Relaxed surfaces of Ca12Be17O29 (F-43m)

Miller indices refer to the conventional cell with roughly a = 14.0 Å. A slab's termination, or an adsorbate's site, needn't be the most stable one. Unless it was free, the lattice is the bulk crystal's, which may come from another functional.

A (110) slab with H added as an adsorbate (Be34Ca24HO58, net moment 1.9 μB), relaxed in r2SCAN with the first 77 atoms held:
117
Lattice="9.8775 0 0 0 13.9688 0 0 0 25.3517" pbc="T T F"
O 0 3.524 6.197
O 0 10.399 6.201
Ca 2.244 3.437 6.575
Ca 7.633 3.437 6.575
Be 0 2.187 7.047
Be 0 4.892 7.003
Be 0 11.688 7.017
Ca 2.905 7.278 7.14
Ca 6.972 7.278 7.14
Be 0 9.209 7.092
O 1.411 5.389 7.412
O 8.466 5.389 7.412
O 1.335 1.712 7.553
O 8.542 1.712 7.553
O 1.295 12.374 7.587
O 8.582 12.374 7.587
O 4.939 7.948 7.665
O 1.278 8.483 7.689
O 8.599 8.483 7.689
O 2.796 3.468 8.745
O 7.081 3.468 8.745
Ca 0 13.847 8.712
Be 1.861 11.729 8.821
Be 8.017 11.729 8.821
Be 1.868 2.203 8.927
Be 8.01 2.203 8.927
Be 2.255 5.057 8.892
Be 7.622 5.057 8.892
O 3.566 6.029 8.945
O 6.312 6.029 8.945
Be 4.939 7.012 9.016
Be 1.499 9.407 8.966
Be 8.379 9.407 8.966
Ca 4.939 9.86 8.959
O 2.724 10.433 9.032
O 7.154 10.433 9.032
Ca 0 7.015 9.054
Ca 4.939 4.172 9.156
O 0 10.251 9.222
O 1.375 1.646 10.239
O 8.503 1.646 10.239
O 1.337 5.28 10.176
O 8.54 5.28 10.176
O 1.371 12.343 10.24
O 8.506 12.343 10.24
O 4.939 7.911 10.391
O 1.372 8.492 10.375
O 8.506 8.492 10.375
Be 0 11.501 10.386
Be 0 9.263 10.642
Be 0 4.676 10.667
Be 0 1.915 11.106
Ca 2.89 6.952 11.106
Ca 6.987 6.952 11.106
O 4.939 3.493 11.169
O 4.939 10.464 11.224
Ca 2.507 10.449 11.353
Ca 7.371 10.449 11.353
Ca 2.432 3.465 11.499
Ca 7.445 3.465 11.499
O 0 3.48 11.628
Be 4.939 8.9 11.746
O 0 10.478 11.683
Ca 2.048 13.936 11.746
Ca 7.829 13.936 11.746
Be 4.939 2.278 12.209
Be 4.939 11.66 12.185
O 0 0.926 12.461
O 3.567 1.507 12.477
O 6.31 1.507 12.477
Be 4.939 4.516 12.466
O 3.568 5.359 12.611
O 6.31 5.359 12.611
O 3.564 8.63 12.613
O 6.314 8.63 12.613
O 3.601 12.265 12.676
O 6.276 12.265 12.676
O 4.936 3.252 13.687
Ca -0.001 11.136 13.732
Be 9.875 0.016 13.822
O 2.212 3.456 13.828
O 7.67 3.451 13.811
Ca 4.939 13.953 13.808
Be 3.398 2.394 13.87
Be 6.474 2.402 13.872
Ca 0 2.854 13.884
Be 3.077 9.199 13.927
Be 6.802 9.201 13.927
O 1.373 13.011 13.883
O 8.502 13.017 13.887
Be 3.068 4.759 14.015
Be 6.821 4.753 14.009
Be 2.684 12.027 13.951
Be 7.194 12.034 13.952
Ca 4.943 6.923 14.116
O 2.156 10.457 14.083
O 7.72 10.461 14.083
O 0 0.96 15.175
O 3.624 1.498 15.182
O 6.242 1.524 15.187
O 3.635 5.4 15.261
O 6.257 5.385 15.254
O 3.61 8.703 15.298
O 6.273 8.703 15.298
O 3.537 12.375 15.413
O 6.34 12.384 15.415
Be 4.931 2.212 15.608
Ca 1.995 0.203 15.72
Ca 7.873 0.231 15.724
Be 4.954 4.783 15.72
Be 4.942 9.198 15.812
Be 4.94 11.863 15.841
Ca 2.647 10.433 16.289
Ca 7.234 10.437 16.288
O 4.819 3.432 16.618
O 4.942 10.521 16.66
H 3.89 3.487 16.864

A (110) slab with N2 added as an adsorbate (Be34Ca24N2O58), relaxed in r2SCAN with the first 77 atoms held:
118
Lattice="9.8775 0 0 0 13.9688 0 0 0 25.3517" pbc="T T F"
O 0 3.524 6.197
O 0 10.399 6.201
Ca 2.244 3.437 6.575
Ca 7.633 3.437 6.575
Be 0 2.187 7.047
Be 0 4.892 7.003
Be 0 11.688 7.017
Ca 2.905 7.278 7.14
Ca 6.972 7.278 7.14
Be 0 9.209 7.092
O 1.411 5.389 7.412
O 8.466 5.389 7.412
O 1.335 1.712 7.553
O 8.542 1.712 7.553
O 1.295 12.374 7.587
O 8.582 12.374 7.587
O 4.939 7.948 7.665
O 1.278 8.483 7.689
O 8.599 8.483 7.689
O 2.796 3.468 8.745
O 7.081 3.468 8.745
Ca 0 13.847 8.712
Be 1.861 11.729 8.821
Be 8.017 11.729 8.821
Be 1.868 2.203 8.927
Be 8.01 2.203 8.927
Be 2.255 5.057 8.892
Be 7.622 5.057 8.892
O 3.566 6.029 8.945
O 6.312 6.029 8.945
Be 4.939 7.012 9.016
Be 1.499 9.407 8.966
Be 8.379 9.407 8.966
Ca 4.939 9.86 8.959
O 2.724 10.433 9.032
O 7.154 10.433 9.032
Ca 0 7.015 9.054
Ca 4.939 4.172 9.156
O 0 10.251 9.222
O 1.375 1.646 10.239
O 8.503 1.646 10.239
O 1.337 5.28 10.176
O 8.54 5.28 10.176
O 1.371 12.343 10.24
O 8.506 12.343 10.24
O 4.939 7.911 10.391
O 1.372 8.492 10.375
O 8.506 8.492 10.375
Be 0 11.501 10.386
Be 0 9.263 10.642
Be 0 4.676 10.667
Be 0 1.915 11.106
Ca 2.89 6.952 11.106
Ca 6.987 6.952 11.106
O 4.939 3.493 11.169
O 4.939 10.464 11.224
Ca 2.507 10.449 11.353
Ca 7.371 10.449 11.353
Ca 2.432 3.465 11.499
Ca 7.445 3.465 11.499
O 0 3.48 11.628
Be 4.939 8.9 11.746
O 0 10.478 11.683
Ca 2.048 13.936 11.746
Ca 7.829 13.936 11.746
Be 4.939 2.278 12.209
Be 4.939 11.66 12.185
O 0 0.926 12.461
O 3.567 1.507 12.477
O 6.31 1.507 12.477
Be 4.939 4.516 12.466
O 3.568 5.359 12.611
O 6.31 5.359 12.611
O 3.564 8.63 12.613
O 6.314 8.63 12.613
O 3.601 12.265 12.676
O 6.276 12.265 12.676
O 4.938 3.266 13.632
Ca 0 11.155 13.703
Be 0.001 0.025 13.834
Ca 4.938 0.018 13.81
O 2.214 3.447 13.816
O 7.663 3.448 13.816
Be 3.433 2.412 13.887
Be 6.443 2.413 13.888
Ca 0 2.864 13.901
Be 3.071 9.193 13.929
Be 6.806 9.193 13.929
O 1.371 13.013 13.898
O 8.506 13.012 13.899
Be 3.079 4.737 14.025
Be 6.798 4.738 14.025
Be 2.684 12.041 13.955
Be 7.193 12.04 13.956
Ca 4.937 6.884 14.147
O 2.142 10.455 14.098
O 7.736 10.454 14.102
O 0.001 0.959 15.184
O 3.651 1.493 15.169
O 6.224 1.494 15.169
O 3.644 5.38 15.263
O 6.232 5.381 15.263
O 3.603 8.7 15.3
O 6.27 8.699 15.299
O 3.539 12.384 15.411
O 6.34 12.383 15.413
Ca 2.023 0.258 15.73
Ca 7.854 0.26 15.728
Be 4.937 2.209 15.752
Be 4.938 4.698 15.824
Be 4.936 9.183 15.805
Be 4.939 11.881 15.83
Ca 2.693 10.457 16.286
Ca 7.18 10.453 16.287
O 4.938 3.409 16.64
O 4.938 10.524 16.651
N 0.57 11.754 17.044
N 9.312 11.76 17.053
